Relaxed point defects in N5CaHf3Y (R3m)

Each is one defect in a periodic cell, named by the atoms that it adds and removes. Nearby atoms may have rearranged, and its site needn't be the most stable one. Unless it was free, the lattice is the bulk crystal's, which may come from another functional.

O in place of one N atom (Ca14Hf42N69OY14), relaxed in r2SCAN:
140
Lattice="-8.1832 -2.8347 0 6.5466 -5.6695 0 1.6366 0.9449 27.3376" pbc="T T T"
N -3.26 -5.692 0.002
N -0.009 -5.697 0.001
N 3.302 -5.664 0.001
N -4.936 -2.834 0.002
N -1.623 -2.812 0.002
N 1.618 -2.814 0.001
O 0 0 0.025
Ca -1.636 -6.606 1.528
Ca 1.638 -6.615 1.518
Ca -6.539 -3.784 1.529
Ca -3.273 -3.78 1.52
Ca -0.001 -3.781 1.518
Ca 3.273 -3.779 1.518
Ca -1.644 -0.949 1.529
N -0.005 -7.562 3.199
N -4.914 -4.723 3.204
N -1.639 -4.729 3.204
N 1.635 -4.725 3.211
N 4.913 -4.728 3.199
N -3.271 -1.889 3.204
N -0.001 -1.886 3.199
Hf -3.276 -5.669 4.327
Hf 0.001 -5.67 4.327
Hf 3.273 -5.669 4.327
Hf -4.908 -2.834 4.327
Hf -1.636 -2.838 4.328
Hf 1.636 -2.836 4.327
Hf 0 -0.001 4.328
N -1.637 -6.614 5.659
N 1.636 -6.616 5.658
N -3.274 -3.78 5.658
N -0.001 -3.779 5.658
N 3.274 -3.779 5.658
N -1.637 -0.945 5.659
N 1.636 -0.945 5.659
Hf -0.001 -7.559 6.979
Hf -4.911 -4.725 6.978
Hf -1.637 -4.725 6.978
Hf 1.636 -4.725 6.978
Hf 4.909 -4.725 6.979
Hf -3.274 -1.89 6.978
Hf -0.001 -1.89 6.979
N -3.275 -5.67 8.193
N -0.001 -5.67 8.194
N 3.272 -5.67 8.194
N -4.911 -2.835 8.193
N -1.637 -2.835 8.193
N 1.636 -2.835 8.194
N -0.001 0 8.193
Y -1.637 -6.614 9.704
Y 1.637 -6.614 9.704
Y -3.273 -3.78 9.704
Y 0 -3.78 9.704
Y 3.273 -3.78 9.704
Y -1.637 -0.945 9.704
Y 1.636 -0.945 9.704
N 0 -7.559 11.22
N -1.636 -4.724 11.22
N 1.637 -4.724 11.219
N 4.91 -4.724 11.22
N -3.273 -1.89 11.22
N 0 -1.889 11.22
N 3.274 -1.89 11.22
Hf -3.273 -5.669 12.438
Hf 0 -5.67 12.438
Hf 3.273 -5.67 12.438
Hf -4.91 -2.835 12.438
Hf -1.637 -2.835 12.438
Hf 1.637 -2.835 12.438
Hf 0 0 12.438
N -1.637 -6.615 13.752
N 1.636 -6.614 13.752
N -3.273 -3.78 13.752
N 0 -3.78 13.752
N 3.273 -3.78 13.752
N -1.637 -0.945 13.752
N 1.636 -0.945 13.752
Hf 0 -7.559 15.075
Hf -1.637 -4.724 15.074
Hf 1.637 -4.724 15.075
Hf 4.91 -4.724 15.075
Hf -3.273 -1.889 15.074
Hf 0.001 -1.889 15.075
Hf 3.274 -1.889 15.075
N -3.272 -5.669 16.224
N 0.001 -5.669 16.224
N 3.274 -5.669 16.224
N -4.909 -2.834 16.224
N -1.636 -2.834 16.224
N 1.637 -2.834 16.224
N 0.001 0 16.224
Ca -1.636 -6.614 17.839
Ca 1.637 -6.614 17.839
Ca -3.272 -3.779 17.84
Ca 0 -3.779 17.84
Ca 3.274 -3.779 17.84
Ca -1.636 -0.946 17.84
Ca 1.637 -0.945 17.839
N 0 -7.559 19.435
N -1.637 -4.727 19.433
N 1.636 -4.724 19.434
N 4.91 -4.725 19.434
N -3.275 -1.888 19.433
N 0.002 -1.889 19.433
N 3.274 -1.889 19.434
Hf 0.001 -5.669 20.591
Hf 3.275 -5.671 20.594
Hf -4.909 -2.836 20.591
Hf -1.636 -2.835 20.599
Hf 1.636 -2.836 20.594
Hf 4.911 -2.834 20.594
Hf 0 0 20.591
N 1.637 -6.613 21.918
N -3.274 -3.781 21.916
N 0.002 -3.78 21.916
N 3.274 -3.779 21.918
N 6.546 -3.78 21.918
N -1.637 -0.943 21.916
N 1.638 -0.946 21.918
Hf 0 -7.559 23.223
Hf -1.633 -4.723 23.223
Hf 1.633 -4.716 23.226
Hf 4.905 -4.732 23.226
Hf -3.274 -1.894 23.223
Hf -0.003 -1.887 23.223
Hf 3.283 -1.89 23.226
N 0 -5.675 24.435
N 3.267 -5.672 24.44
N -4.914 -2.832 24.435
N -1.636 -2.835 24.423
N 1.638 -2.827 24.44
N 4.916 -2.84 24.44
N 0.005 0.002 24.435
Y 1.655 -6.604 26.026
Y 6.528 -3.769 26.026
Y 1.636 -0.966 26.026
Y -3.273 -3.779 26.06
Y -0.001 -3.78 26.059
Y 3.273 -3.78 26.065
Y -1.637 -0.945 26.06
